Relaxed structures: Pm-3m BaSnO3(100) on P-4m2 InGaAs2(001) [zincblende (100)]

2 cells of BaSnO3(100) on 2 of InGaAs2(001), with [01-1] along [110]; the film is strained by +0.1% and +0.1% in the plane and +0.1% along its normal. The learned potential PET-MAD placed the film on the substrate, for up to three pairs of terminations. DFT then relaxed up to 6 Å on each side of the interface, with the rest of the substrate held and the rest of the film rigid, and the same atoms of each slab alone.

The interface (16 As, 10 Ba, 8 Ga, 8 In, 30 O and 10 Sn atoms), relaxed in r2SCAN+rVV10:
82
Lattice="4.1287 4.1287 0 -4.1287 4.1287 0 0 0 56" pbc="T T F"
As -2.066 3.893 6.818
As 2.061 4.356 6.816
Ga -2.064 6.188 6.785
In -0.003 4.122 8.508
In -0.003 8.253 8.505
As -0.003 2.058 10.126
As 0.005 6.189 10.126
Ga -2.064 2.064 11.479
Ga 2.064 2.064 11.479
As -2.064 4.129 12.842
As 2.064 4.129 12.842
In 0 0 14.444
In 0 4.129 14.444
As 0 2.064 16.045
As 0 6.193 16.045
Ga -2.064 2.064 17.408
Ga 2.064 2.064 17.408
As -2.064 4.129 18.771
As 2.064 4.129 18.771
In 0 0 20.373
In 0 4.129 20.373
As 0 2.064 21.974
As 0 6.193 21.974
Ga -2.064 2.064 23.337
Ga 2.064 2.064 23.337
As -2.064 4.119 24.692
As 2.065 4.139 24.692
In 0.001 0 26.297
In 0 4.129 26.297
As 0.224 2.065 27.895
As -0.225 6.194 27.895
Ga -2.065 2.066 28.484
O -2.066 2.072 30.335
Sn 0.092 2.073 30.704
Sn -0.094 6.202 30.704
O -0.002 0.009 30.757
O -0.001 4.137 30.757
O 2.063 2.073 31
O -0.18 2.073 32.726
Ba -2.066 4.12 32.733
Ba 2.063 4.155 32.734
O 0.177 6.202 32.726
O 2.063 2.074 34.705
O -0.001 0.009 34.79
Sn -0.012 2.073 34.789
O -0.002 4.138 34.79
Sn 0.009 6.202 34.789
O -2.066 2.073 34.867
O -0.001 2.073 36.844
Ba -2.066 4.138 36.844
Ba 2.063 4.138 36.844
O -0.001 6.202 36.844
O -0.001 0.009 38.908
O -2.066 2.073 38.908
Sn -0.001 2.073 38.908
O 2.063 2.073 38.908
O -0.001 4.138 38.908
Sn -0.001 6.202 38.908
O -0.001 2.073 40.972
Ba -2.066 4.138 40.972
Ba 2.063 4.138 40.972
O -0.001 6.202 40.972
O -0.001 0.009 43.037
O -2.066 2.073 43.037
Sn -0.001 2.073 43.037
O 2.063 2.073 43.037
O -0.001 4.138 43.037
Sn -0.001 6.202 43.037
O -0.002 2.074 45.098
Ba -2.068 4.135 45.069
Ba 2.061 4.135 45.069
O -0.002 6.203 45.098
O -0.001 0.007 47.145
O -2.066 2.071 47.145
O 2.062 2.072 47.145
O -0.001 4.136 47.145
Sn -0.002 2.072 47.168
Sn -0.002 6.2 47.168
Ba -2.065 4.136 49.08
Ba 2.063 4.136 49.08
O -0.005 2.071 49.206
O -0.005 6.2 49.206

The strained slab of Pm-3m BaSnO3(100) alone (10 Ba, 30 O and 10 Sn atoms), relaxed in r2SCAN+rVV10:
50
Lattice="4.1287 4.1287 0 -4.1287 4.1287 0 0 0 32" pbc="T T F"
O -0.003 0.013 6.752
O -2.067 2.077 6.752
Sn -0.003 2.077 6.766
O 2.062 2.077 6.752
O -0.003 4.141 6.752
Sn -0.003 6.206 6.766
Ba -2.067 4.141 8.739
Ba 2.061 4.141 8.739
O -0.003 2.077 8.784
O -0.003 6.206 8.784
O -0.002 0.013 10.838
O -2.067 2.077 10.838
Sn -0.003 2.077 10.845
O 2.062 2.077 10.838
O -0.002 4.142 10.838
Sn -0.003 6.206 10.845
O -0.003 2.078 12.898
Ba -2.067 4.142 12.898
Ba 2.062 4.142 12.898
O -0.003 6.207 12.898
O -0.003 0.014 14.962
O -2.067 2.078 14.962
Sn -0.003 2.078 14.962
O 2.062 2.078 14.962
O -0.003 4.142 14.962
Sn -0.003 6.207 14.962
O -0.003 2.078 17.026
Ba -2.067 4.142 17.026
Ba 2.062 4.142 17.026
O -0.003 6.207 17.026
O -0.003 0.014 19.09
O -2.067 2.078 19.09
Sn -0.003 2.078 19.09
O 2.062 2.078 19.09
O -0.003 4.142 19.09
Sn -0.003 6.207 19.09
Ba -2.07 4.14 21.122
Ba 2.059 4.14 21.122
O -0.003 2.079 21.151
O -0.003 6.207 21.151
O -0.002 0.012 23.198
O -2.068 2.076 23.198
Sn -0.003 2.076 23.222
O 2.061 2.076 23.198
O -0.002 4.14 23.198
Sn -0.003 6.205 23.222
Ba -2.067 4.14 25.134
Ba 2.062 4.14 25.134
O -0.006 2.076 25.259
O -0.006 6.205 25.259

The interface (16 As, 10 Ba, 8 Ga, 8 In, 30 O and 10 Sn atoms), relaxed in r2SCAN+rVV10:
82
Lattice="4.1287 4.1287 0 -4.1287 4.1287 0 0 0 56" pbc="T T F"
In 0 0.005 6.923
As 0.001 2.473 7.173
As 0.002 5.793 7.175
Ga -2.065 2.064 8.624
Ga 2.063 2.063 8.624
As -2.076 4.127 10.021
As 2.077 4.128 10.02
In 0 0 11.618
In 0 4.129 11.618
As 0 2.064 13.22
As 0 6.193 13.22
Ga -2.064 2.064 14.583
Ga 2.064 2.064 14.583
As -2.064 4.129 15.946
As 2.064 4.129 15.946
In 0 0 17.547
In 0 4.129 17.547
As 0 2.064 19.149
As 0 6.193 19.149
Ga -2.064 2.064 20.512
Ga 2.064 2.064 20.512
As -2.064 4.129 21.875
As 2.064 4.129 21.875
In 0 0 23.476
In 0 4.129 23.476
As -0.005 6.187 25.032
As -0.005 2.078 25.108
Ga -1.996 6.128 26.451
Ga 1.986 6.122 26.451
As -2.276 4.107 27.808
As 2.313 4.114 27.809
In 0.012 3.221 28.876
O -1.609 2.477 30.412
O 1.61 2.476 30.404
Sn -2.167 4.562 30.503
Sn 2.17 4.566 30.504
O 0.002 4.739 30.457
O 0.001 0.148 30.866
Ba 0.002 2.476 32.625
O -1.966 4.542 32.569
O 1.969 4.538 32.57
Ba 0.002 6.529 32.622
O 0.002 0.42 34.618
O -2.101 2.456 34.639
O 2.105 2.456 34.64
Sn -2.061 4.519 34.638
Sn 2.065 4.519 34.638
O 0.002 4.48 34.7
Ba 0.002 2.456 36.698
O -2.062 4.52 36.698
O 2.066 4.52 36.698
Ba 0.002 6.585 36.698
O 0.002 0.392 38.762
O -2.062 2.456 38.762
O 2.066 2.456 38.762
Sn -2.062 4.52 38.762
O 0.002 4.52 38.762
Sn 2.066 4.52 38.762
Ba 0.002 2.456 40.827
O -2.062 4.52 40.827
O 2.066 4.52 40.827
Ba 0.002 6.585 40.827
O 0.002 0.392 42.891
O -2.062 2.456 42.891
O 2.066 2.456 42.891
Sn -2.062 4.52 42.891
O 0.002 4.52 42.891
Sn 2.066 4.52 42.891
Ba 0 2.453 44.923
Ba 0 6.582 44.923
O -2.063 4.521 44.952
O 2.066 4.521 44.952
O 0.001 0.39 46.999
O -2.062 2.454 46.999
O 2.067 2.454 46.999
Sn -2.063 4.519 47.022
O 0.001 4.518 46.999
Sn 2.066 4.519 47.022
Ba 0.002 2.454 48.934
Ba 0.002 6.583 48.934
O -2.066 4.518 49.06
O 2.063 4.518 49.06

The interface (16 As, 10 Ba, 8 Ga, 8 In, 30 O and 10 Sn atoms), relaxed in r2SCAN+rVV10:
82
Lattice="4.1287 4.1287 0 -4.1287 4.1287 0 0 0 56" pbc="T T F"
As -2.066 3.893 6.787
As 2.061 4.356 6.786
Ga -2.064 6.188 6.755
In -0.003 4.122 8.477
In -0.003 8.253 8.474
As -0.003 2.058 10.095
As 0.005 6.189 10.096
Ga -2.064 2.064 11.449
Ga 2.064 2.064 11.449
As -2.064 4.129 12.812
As 2.064 4.129 12.812
In 0 0 14.413
In 0 4.129 14.413
As 0 2.064 16.015
As 0 6.193 16.015
Ga -2.064 2.064 17.378
Ga 2.064 2.064 17.378
As -2.064 4.129 18.741
As 2.064 4.129 18.741
In 0 0 20.342
In 0 4.129 20.342
As 0 2.064 21.944
As 0 6.193 21.944
Ga -2.064 2.064 23.307
Ga 2.064 2.064 23.307
As -2.065 4.13 24.66
As 2.064 4.127 24.66
In -0.001 4.127 26.263
In 0 8.255 26.263
As 0.201 2.062 27.921
As -0.202 6.191 27.922
Ga 2.064 6.189 28.648
O 2.065 6.187 30.562
O 2.058 2.06 30.781
Ba 0.001 4.121 30.772
Ba 0 8.253 30.772
O -2.068 4.09 32.739
O 2.065 4.156 32.74
Sn -2.066 6.187 32.746
O -0.032 2.061 32.768
O 0.029 6.185 32.764
Sn 2.063 6.187 32.782
Ba -0.002 4.123 34.84
O -2.065 6.187 34.799
O 2.061 6.188 34.84
Ba -0.002 8.251 34.84
O -0.002 2.058 36.88
O -2.066 4.123 36.88
O 2.062 4.123 36.88
Sn -2.066 6.187 36.88
O -0.002 6.187 36.88
Sn 2.063 6.187 36.88
Ba -0.002 4.123 38.944
O -2.066 6.187 38.944
O 2.063 6.187 38.944
Ba -0.002 8.252 38.944
O -0.002 2.058 41.008
O -2.066 4.123 41.008
O 2.062 4.123 41.008
Sn -2.066 6.187 41.008
O -0.002 6.187 41.008
Sn 2.063 6.187 41.008
Ba -0.002 4.123 43.072
O -2.066 6.187 43.072
O 2.063 6.187 43.072
Ba -0.002 8.252 43.072
O -0.001 2.058 45.131
O -2.064 4.123 45.13
O 2.065 4.123 45.13
Sn -2.065 6.186 45.125
O -0.001 6.186 45.131
Sn 2.064 6.186 45.125
Ba -0.003 4.12 47.238
O -2.066 6.186 47.185
O 2.062 6.186 47.185
Ba -0.003 8.248 47.238
O -0.003 2.055 49.226
O -2.063 4.12 49.226
O 2.065 4.12 49.226
Sn -2.068 6.185 49.209
O -0.003 6.184 49.226
Sn 2.061 6.185 49.209

The strained slab of Pm-3m BaSnO3(100) alone (10 Ba, 30 O and 10 Sn atoms), relaxed in r2SCAN+rVV10:
50
Lattice="4.1287 4.1287 0 -4.1287 4.1287 0 0 0 32" pbc="T T F"
O -2.067 6.186 6.744
O 2.061 6.186 6.744
Ba -0.003 4.121 6.877
Ba -0.003 8.25 6.877
O -0.003 2.057 8.807
O -2.067 4.121 8.807
O 2.062 4.121 8.807
Sn -2.067 6.186 8.777
O -0.003 6.186 8.807
Sn 2.062 6.186 8.777
Ba -0.003 4.122 10.875
O -2.067 6.186 10.854
O 2.062 6.186 10.854
Ba -0.003 8.25 10.875
O -0.002 2.058 12.911
O -2.067 4.122 12.911
O 2.062 4.122 12.911
Sn -2.067 6.187 12.911
O -0.002 6.187 12.911
Sn 2.062 6.187 12.911
Ba -0.002 4.122 14.975
O -2.067 6.187 14.975
O 2.062 6.187 14.975
Ba -0.002 8.251 14.975
O -0.002 2.058 17.039
O -2.067 4.122 17.039
O 2.062 4.122 17.039
Sn -2.067 6.187 17.039
O -0.002 6.187 17.039
Sn 2.062 6.187 17.039
Ba -0.002 4.122 19.104
O -2.067 6.187 19.104
O 2.062 6.187 19.104
Ba -0.002 8.251 19.104
O -0.001 2.057 21.163
O -2.064 4.122 21.162
O 2.064 4.122 21.162
Sn -2.065 6.186 21.156
O -0.001 6.186 21.163
Sn 2.063 6.186 21.156
O -2.067 6.185 23.216
O 2.062 6.185 23.216
Ba -0.003 4.119 23.27
Ba -0.004 8.248 23.27
Sn -2.068 6.185 25.241
Sn 2.061 6.185 25.241
O -0.004 2.055 25.257
O -2.063 4.12 25.258
O 2.065 4.12 25.258
O -0.004 6.184 25.257
